Relaxed structures: amorphous Zn63Sn26In11 oxide

A learned potential made each cell by melting and quenching, and DFT then relaxed it at 0 K.

A cell of the glass, with its volume free (In4O55Sn11Zn27), relaxed in r2SCAN+rVV10:
97
Lattice="10.7017 0 0 0 10.7017 0 0 0 10.7017" pbc="T T T"
Zn 8.345 2.69 0.137
O 9.315 8.531 0.208
O 4.792 3.814 0.41
Zn 10.7 4.295 0.423
In 5.448 1.705 0.584
O 1.929 4.008 0.71
Zn 3.135 7.224 0.742
O 1.208 10.34 0.675
O 6.907 5.636 0.794
Zn 0.476 8.531 0.8
Zn 8.393 6.886 0.925
Sn 8.125 9.935 1.043
O 4.664 8.328 1.145
O 9.756 2.928 1.479
Sn 2.81 0.319 1.669
O 6.978 2.668 1.804
O 9.881 5.7 1.772
O 6.368 0.049 1.861
Sn 5.99 4.411 2.024
O 4.045 1.913 2.214
O 7.488 8.27 2.241
Sn 2.682 3.363 2.477
O 2.591 6.463 2.459
O 9.089 0.098 2.737
O 1.578 1.62 2.657
Zn 10.363 1.611 2.733
O 0.283 8.282 2.733
Zn 8.908 4.087 2.784
Sn 5.519 9.049 2.843
Sn 0.683 6.356 2.951
O 3.62 9.923 3.108
Zn 7.317 1.062 3.334
O 4.36 4.344 3.305
O 1.276 4.347 3.459
O 7.313 4.924 3.47
Zn 7.306 6.84 3.742
O 5.407 7.326 3.829
Zn 3.822 6.313 3.913
Zn 10.322 9.625 3.9
O 9.682 2.819 4.263
O 6.607 9.932 4.447
Zn 5.006 3.014 4.745
Zn 2.908 0.106 4.766
O 10.586 5.986 4.772
O 6.785 2.08 4.871
O 1.021 10.557 5.005
Sn 0.252 4.046 5.244
O 4.005 1.529 5.378
Zn 5.586 0.395 5.614
O 3.098 6.425 5.664
O 7.706 6.951 5.656
O 9.789 8.905 5.669
Zn 7.765 8.995 5.693
Zn 8.357 2.629 5.808
O 3.995 9.6 5.985
O 1.878 3.372 6.08
Zn 9.638 6.942 6.131
O 5.061 4.223 6.272
Zn 6.396 5.691 6.398
O 9.516 4.117 6.664
Zn 3.157 4.771 6.663
Sn 0.684 9.742 6.793
Sn 3.684 7.885 6.916
O 1.742 8.144 7.387
O 8.653 1.686 7.519
O 5.314 6.871 7.511
O 5.762 0.852 7.575
O 7.695 9.45 7.584
Zn 2.074 2.296 7.653
Zn 3.902 0.058 7.763
O 1.971 0.349 7.813
In 5.721 2.943 7.885
O 9.987 6.817 8.019
O 6.901 4.669 8.153
Zn 9.866 3.057 8.286
O 2.1 5.132 8.333
Zn 6.302 8.38 8.351
O 10.283 9.877 8.436
O 3.755 2.906 8.633
Zn 8.678 5.498 8.553
O 4.388 9.029 8.566
Sn 7.572 0.474 8.676
Zn 1.12 6.779 8.73
Zn 9.098 8.377 8.874
O 0.781 2.484 9.153
O 7.579 7.135 9.35
In 5.973 5.862 9.643
In 0.408 0.564 9.716
O 6.757 2.128 9.682
O 9.283 4.172 9.811
Sn 3.135 4.363 9.865
O 4.015 6.144 10.053
O 6.789 9.881 10.089
O 8.959 0.681 10.395
Zn 4.842 9.451 10.363
O 1.4 7.166 10.591
O 3.894 0.436 10.667

A cell of the glass, with its volume free (In6O58Sn11Zn27), relaxed in r2SCAN+rVV10:
102
Lattice="10.8357 0 0 0 10.8357 0 0 0 10.8357" pbc="T T T"
Sn 8.81 2.15 0.127
Zn 6.518 6.49 0.221
O 2.789 4.281 0.333
Sn 0.93 3.49 0.409
O 5.289 8.141 0.544
O 2.887 9.715 0.845
O 6.969 2.512 0.867
Zn 8.624 10.02 0.991
O 4.282 1.547 1.136
O 5.183 5.254 1.101
O 1.542 1.571 1.226
O 10.32 9.211 1.233
O 9.937 3.419 1.39
O 7.583 7.261 1.641
O 2.851 7.169 1.676
Zn 0.41 0.049 1.814
O 9.316 0.91 1.846
O 6.718 10.188 1.789
In 5.945 3.649 2.199
Sn 3.241 5.269 2.163
O 1.35 4.473 2.314
Zn 4.89 0.294 2.444
Sn 6.091 8.365 2.442
Zn 2.598 8.856 2.704
Zn 2.567 2.109 2.857
Zn 10.264 2.295 3.026
O 3.943 3.538 2.968
O 4.475 9.221 3.226
Zn 8.292 6.472 3.281
Zn 10.36 8.744 3.289
Zn 7.881 0.492 3.387
O 1.125 9.888 3.373
Zn 0.118 5.176 3.471
O 7.014 4.958 3.635
O 6.462 2.33 3.76
O 10.101 6.895 3.862
O 3.76 0.894 3.971
O 8.844 9.665 4.047
O 0.992 1.958 4.108
O 3.908 5.995 4.071
O 6.815 7.649 4.205
O 8.992 1.792 4.493
Zn 4.651 2.473 4.597
O 9.545 4.495 4.732
O 6.477 10.7 4.712
Sn 7.865 3.462 4.757
Zn 5.748 6.075 4.876
Zn 1.521 0.236 5.118
In 4.469 10.11 5.249
O 1.17 4.992 5.263
Sn 7.579 9.12 5.541
Zn 0.89 3.07 5.773
Sn 3.077 5.294 5.829
O 2.577 9.6 5.767
O 4.28 3.695 5.951
In 10.153 6.161 6.013
Zn 9.536 1.021 6.194
Zn 6.651 1.113 6.367
O 7.27 2.926 6.546
O 8.908 7.91 6.506
O 5.741 8.843 6.474
O 2.079 1.688 6.678
O 6.219 5.789 6.69
O 3.583 6.905 6.791
O 4.843 0.822 6.914
O 0.119 10.659 6.885
O 8.09 10.702 6.891
O 10.448 2.506 7.219
Zn 2.49 8.456 7.232
O 0.81 7.176 7.335
Zn 10.484 8.876 7.353
In 3.756 2.561 7.66
O 2.402 4.492 7.652
O 9.117 5.39 7.659
In 5.352 7.275 7.97
In 7.032 4.383 8.077
Zn 5.101 10.139 8.136
Sn 0.873 1.216 8.299
Zn 8.519 7.081 8.524
Zn 9.946 3.853 8.586
Zn 8.217 10.048 8.708
Sn 1.759 5.969 8.828
O 3.752 8.795 8.75
O 5.278 3.34 9.003
O 6.583 8.996 8.978
O 9.553 8.643 9.088
O 6.866 6.218 9.243
O 2.513 2.083 9.344
O 8.266 3.317 9.417
O 3.778 6.292 9.509
O 1.335 10.543 9.588
O 4.831 0.311 9.818
O 0.41 4.809 9.76
O 10.677 2.125 9.966
O 1.486 7.543 10.042
Zn 4.38 4.561 10.16
O 8.072 0.316 10.288
Zn 0.226 8.975 10.283
Zn 5.661 1.964 10.418
Zn 6.129 9.89 10.641
Sn 2.933 0.631 10.7
Sn 3.357 8.007 10.652

A cell of the glass, with its volume free (In4O58Sn12Zn28), relaxed in r2SCAN+rVV10:
102
Lattice="10.8155 0 0 0 10.8155 0 0 0 10.8155" pbc="T T T"
O 8.521 3.769 0.13
O 2.57 2.009 0.285
O 5.996 5.388 0.306
In 1.47 4.113 0.376
O 1.113 10.069 0.372
O 5.789 8.539 0.52
Zn 9.727 10.31 0.519
O 7.693 10.607 0.556
O 5.541 2.256 0.715
Zn 0.443 7.639 0.695
Zn 7.68 8.543 0.678
O 10.211 1.336 0.814
O 10.677 5.736 0.79
Sn 8.706 5.646 0.924
Zn 2.584 0.273 1.196
O 3.426 4.798 1.33
O 9.602 8.548 1.38
Zn 4.231 8.685 1.63
Zn 6.726 0.928 1.68
Zn 4.568 3.317 2.029
Zn 5.935 5.989 2.14
Sn 9.738 2.644 2.166
O 7.677 6.877 2.151
O 0.739 3.679 2.253
O 1.516 7.238 2.279
O 9.066 4.512 2.641
O 3.178 10.025 2.658
Zn 2.985 6.058 2.77
Zn 0.242 5.665 2.946
O 4.579 7.197 2.934
O 7.944 2.14 3.055
O 5.8 0.411 3.286
O 5.766 4.381 3.278
In 8.998 8.178 3.408
Zn 1.864 8.755 3.401
O 0.125 1.687 3.606
O 3.623 2.461 3.596
O 8.46 10.303 3.628
Zn 7.604 4.06 3.849
Zn 4.027 0.509 3.925
O 0.057 9.22 3.977
In 1.684 3.079 4.098
O 1.936 5.158 4.158
O 9.991 6.519 4.364
Zn 5.7 7.507 4.38
Sn 10.129 0.162 4.528
Sn 7.229 0.831 4.631
Zn 4.831 3.511 4.806
O 7.49 7.787 4.841
O 2.309 8.179 5.239
O 8.086 4.553 5.642
O 8.942 1.215 5.75
O 6.144 2.24 5.674
Zn 1.866 6.308 5.668
O 3.644 0.152 5.833
Zn 0.383 8.656 5.894
O 6.428 10.426 6.047
O 0.622 10.755 6.116
O 1.862 2.773 6.15
Sn 9.357 5.96 6.225
O 5.266 7.852 6.237
Zn 3.71 9.038 6.21
O 4.964 4.486 6.454
O 9.232 9.322 6.478
Sn 7.256 8.711 6.651
Zn 6.766 3.747 6.848
O 0.245 6.973 6.772
Sn 2.152 0.977 6.912
Zn 5.393 0.959 7.074
Zn 4.493 6.283 7.059
O 2.67 5.63 7.268
Zn 3.366 3.816 7.547
O 8.159 7.046 7.513
In 9.791 0.192 7.615
O 10.111 4.929 7.868
O 3.569 1.849 8.001
O 3.396 9.024 8.157
Zn 1.025 6.038 8.411
O 1.211 0.224 8.602
O 8.831 1.676 8.648
O 7.374 4.217 8.619
O 6.623 9.262 8.552
O 5.97 1.269 8.914
O 5.155 6.733 8.902
Zn 9.464 8.007 8.937
Sn 9.327 3.526 9.046
Zn 7.048 6.154 8.98
O 9.322 9.891 9.336
Zn 7.506 0.194 9.49
O 4.437 3.817 9.465
O 0.586 7.828 9.47
Sn 4.954 8.784 9.54
Sn 1.998 9.277 9.587
O 0.384 3.154 9.664
Sn 4.28 1.748 9.93
O 2.176 5.466 9.853
Zn 0.765 1.335 10.222
O 8.331 6.94 10.216
Zn 6.47 3.595 10.313
Sn 4.085 5.671 10.343
O 3.842 10.534 10.313
O 3.361 7.894 10.674

A cell of the glass, with its volume free (In4O55Sn11Zn27), relaxed in r2SCAN+rVV10:
97
Lattice="10.5765 0 0 0 10.5765 0 0 0 10.5765" pbc="T T T"
Sn 10.362 10.32 0.079
Zn 6.192 0.358 0.234
O 4.426 1.17 0.197
O 8.808 6.634 0.227
O 7.258 4.337 0.358
O 4.195 8.707 0.517
Zn 3.097 2.835 0.928
O 7.499 1.755 1.001
O 7.006 9.315 0.99
O 4.655 3.947 1.086
O 5.634 6.316 1.267
Sn 0.727 5.331 1.417
In 3.239 10.403 1.381
Zn 7.797 5.93 1.748
O 1.971 1.393 1.788
O 2.384 6.52 1.826
O 9.837 10.098 1.924
Zn 6.337 3.287 1.958
O 1.835 3.884 2.132
In 5.556 8.234 2.157
Zn 8.745 1.19 2.431
Zn 4.145 5.446 2.404
Zn 8.354 8.958 2.661
O 9.896 2.668 2.772
O 10 5.683 2.85
O 2.084 9.421 3.007
O 4.743 10.182 2.952
O 7.343 7.385 3.072
O 7.476 4.538 3.186
Sn 1.321 2.368 3.453
Zn 2.562 7.611 3.453
O 5.544 2.568 3.562
O 7.911 0.077 3.722
O 4.458 7.299 3.688
Zn 0.322 9.804 3.688
Sn 9.232 4.048 4.054
O 3.637 4.668 4.087
In 6.058 0.734 4.18
Zn 3.196 10.406 4.32
O 9.562 8.633 4.364
O 0.502 0.898 4.619
Zn 7.082 5.963 4.616
Zn 10.09 6.857 4.576
O 3.034 1.778 4.671
O 0.69 3.841 4.832
O 1.438 7.066 5.003
Sn 4.624 3.37 5.178
Zn 2.148 5.169 5.181
Zn 5.173 8.175 5.25
Zn 7.929 9.174 5.366
O 9.083 5.475 5.462
O 6.06 9.91 5.676
O 8.638 2.833 5.803
O 3.533 9.179 5.79
O 6.153 4.619 5.937
O 6.87 7.451 5.862
Zn 9.795 1.159 6.064
O 5.698 1.969 6.305
Zn 2.175 1.81 6.509
O 3.151 3.549 6.647
Zn 10.217 3.934 6.713
Sn 2.324 7.922 6.693
O 3.108 6.12 6.78
O 8.809 10.241 6.766
Zn 5.069 0.137 7.115
Sn 7.044 3.288 7.184
O 0.455 2.119 7.335
O 1.035 9.267 7.351
Zn 7.291 6.707 7.506
Zn 9.816 8.828 7.648
O 3.409 0.893 7.811
O 9.163 7.072 7.894
O 0.756 4.915 8.033
Sn 2.823 4.744 8.217
Zn 7.767 0.047 8.311
O 8.539 4.304 8.369
O 3.25 8.335 8.537
O 7.537 1.933 8.645
O 5.398 3.785 8.64
Zn 2.36 10.126 8.601
O 5.995 10.096 8.821
Zn 4.307 2.139 9.076
Zn 0.749 2.727 9.171
Sn 9.811 5.774 9.246
O 6.327 6.892 9.165
Zn 5.088 8.444 9.234
O 2.568 3.184 9.538
O 9.044 9.47 9.462
O 3.651 5.811 9.674
O 10.05 1.598 10.106
Sn 8.451 2.934 10.165
Sn 5.528 5.165 10.193
O 0.829 6.498 10.303
Zn 7.745 8.095 10.252
O 1.641 9.721 10.393
O 10.173 4.153 10.54
In 2.614 7.508 10.474

A cell of the glass, with its volume free (In6O58Sn11Zn27), relaxed in r2SCAN+rVV10:
102
Lattice="10.7967 0 0 0 10.7967 0 0 0 10.7967" pbc="T T T"
O 9.852 9.697 0.098
Zn 2.143 1.28 0.639
O 6.328 2.076 0.555
Zn 2.097 4.755 0.626
O 0.005 6.869 0.555
O 8.6 4.816 0.673
O 4.007 0.61 0.934
O 3.022 3.093 1.008
O 5.763 4.712 1.017
O 7.095 7.531 1.106
O 1.604 10.053 1.101
O 4.213 8.156 1.246
Sn 9.968 3.221 1.272
O 6.58 10.142 1.414
Sn 4.864 2.969 1.694
O 0.478 1.712 1.76
Zn 10.684 10.469 1.826
Zn 4.119 6.105 1.853
Sn 7.296 5.684 1.965
Zn 3.229 9.907 2.057
O 2.185 5.982 2.297
O 8.558 2.673 2.52
Sn 5.833 8.543 2.505
In 7.366 0.976 2.576
Sn 0.198 6.403 2.564
O 0.091 4.299 2.72
O 9.112 10.544 2.853
O 8.927 6.574 3.021
O 0.218 8.372 3.049
O 5.604 6.569 3.136
O 5.519 1.884 3.237
O 4.23 4.251 3.279
Zn 9.077 8.681 3.431
In 1.111 2.455 3.608
O 4.346 9.447 3.574
O 7.216 4.624 3.782
O 2.653 1.035 3.917
O 7.203 8.661 4.004
Zn 2.423 5.375 4.124
Zn 3.921 2.436 4.366
Zn 8.825 2.942 4.464
O 7.76 1.245 4.671
Sn 5.472 5.072 4.73
O 0.652 6.202 4.677
Zn 9.368 0.187 4.814
O 10.516 1.753 4.94
O 2.202 3.613 5.025
In 8.416 6.038 4.982
Zn 0.736 8.185 4.963
In 3.345 10.365 5.259
Zn 6.359 9.555 5.431
O 3.795 5.816 5.547
O 9.944 9.296 5.472
Zn 6.245 1.813 5.63
O 9.204 4.27 5.806
O 4.889 3.372 5.874
O 5.16 0.257 5.999
O 2.302 8.673 6.001
O 6.724 5.782 6.255
O 9.479 6.9 6.532
Zn 0.638 1.466 6.579
In 0.078 5.293 6.676
O 5.238 8.466 6.69
Sn 2.947 4.248 6.83
Zn 3.561 7.323 6.803
O 2.231 0.441 7.029
O 7.639 10.022 6.952
O 7.224 2.407 7.246
Sn 9.122 8.703 7.269
O 1.076 3.313 7.394
O 1.954 5.905 7.381
Zn 7.889 4.28 7.459
Zn 6.375 7.171 7.716
Zn 1.7 9.422 7.746
Zn 5.507 10.08 7.828
Zn 8.073 0.881 8.014
O 9.986 1.325 7.978
Zn 5.55 2.707 8.151
O 10.671 9.275 8.329
O 3.728 3.457 8.476
O 9.661 4.698 8.5
O 4.655 6.656 8.512
Zn 2.926 1.471 8.583
O 7.981 7.779 8.739
O 4.808 0.966 8.813
Sn 10.716 2.952 9.044
O 6.529 4.274 9.01
O 2.275 8.608 9.431
Zn 10.482 0.084 9.503
Zn 4.826 4.964 9.602
O 7.405 0.048 9.651
O 1.265 1.429 9.656
O 5.347 9.21 9.686
Sn 3.951 7.798 10.051
Zn 9.882 5.721 10.152
O 9.226 2.387 10.361
Zn 7.474 3.406 10.437
In 7.903 8.964 10.521
Sn 5.6 0.29 10.59
O 0.462 4.13 10.644
O 3.523 5.887 10.719
Zn 0.791 8.577 10.786

A cell of the glass, with its volume free (In4O55Sn11Zn27), relaxed in r2SCAN+rVV10:
97
Lattice="10.6681 0 0 0 10.6681 0 0 0 10.6681" pbc="T T T"
In 8.059 2.843 0.148
O 7.134 7.483 0.15
Zn 3.088 2.311 0.225
O 9.826 9.112 0.153
O 3.718 8.752 0.362
O 1.97 4.125 0.512
Zn 0.085 7.464 0.628
Zn 4.533 10.564 0.566
Zn 0.238 1.971 0.693
Zn 5.164 4.4 0.766
Zn 5.392 7.837 0.875
O 6.429 9.991 1.101
O 9.74 3.307 1.21
O 9.746 5.924 1.164
O 0.937 0.336 1.326
O 6.972 4.607 1.484
Zn 7.903 6.361 1.498
O 3.688 1.187 1.648
O 6.78 2.149 1.863
Zn 2.94 8.085 1.988
Zn 10.17 9.882 1.985
O 0.781 8.365 2.229
Zn 2.279 4.528 2.345
O 4.285 4.298 2.552
Zn 9.908 4.658 2.638
Sn 6.927 0.386 2.724
O 4.923 7.402 2.673
Zn 2.342 0.312 2.758
O 2.408 6.413 3.244
O 8.77 10.455 3.156
Sn 6.608 3.701 3.257
O 7.59 6.901 3.35
O 0.844 3.933 3.525
O 2.779 9.122 3.693
Sn 4.291 5.887 3.902
O 10.345 6.449 4.05
Zn 6.281 8.181 3.991
O 8.532 4.206 4.058
Sn 1.13 7.944 4.17
O 5.9 10.146 4.259
O 7.098 2.04 4.4
O 1.882 0.859 4.513
O 5.847 4.863 4.674
Zn 2.081 2.614 4.852
Sn 8.489 6.471 5.047
Zn 9.124 9.93 5.04
O 2.813 4.477 5.137
Sn 0.812 5.076 5.23
Zn 3.992 9.21 5.158
O 4.78 7.379 5.272
O 0.216 9.282 5.304
Sn 8.816 2.74 5.506
O 7.977 8.432 5.541
Zn 6.483 0.698 5.724
O 0.16 3.042 6.003
O 1.423 6.862 6.042
O 8.541 0.808 6.166
O 9.725 5.302 6.202
Zn 1.408 10.573 6.18
Zn 5.375 6.487 6.841
O 3.261 9.834 6.782
Zn 3.388 4.087 6.925
O 7.437 6.267 6.85
O 2.613 2.275 6.976
O 7.931 3.426 7.118
O 5.596 1.431 7.183
Zn 7.491 8.282 7.45
Zn 3.754 0.89 7.573
O 0.271 0.714 7.666
O 4.908 4.846 7.656
Sn 0.874 2.659 8.041
Sn 8.786 5.122 8.008
Zn 8.966 0.695 8.149
O 1.8 4.545 8.095
Sn 1.038 7.099 8.114
In 6.058 3.284 8.253
O 3.071 6.798 8.256
O 5.668 7.88 8.256
O 9.735 6.891 8.397
O 7.777 9.83 8.578
O 1.476 8.965 8.734
Zn 6.232 0.281 8.815
In 3.693 8.741 8.766
O 10.05 3.811 8.972
O 4.375 0.022 9.26
O 7.349 4.775 9.396
Zn 6.212 6.386 9.451
O 6.717 1.944 9.635
Sn 3.005 5.254 9.673
O 1.561 1.774 9.762
In 0.502 10.459 9.783
O 4.255 3.529 9.89
O 9.425 1.16 10.026
O 1.239 6.389 10.085
Zn 7.938 9.223 10.476
Zn 0.08 4.729 10.597
O 4.588 6.097 10.611
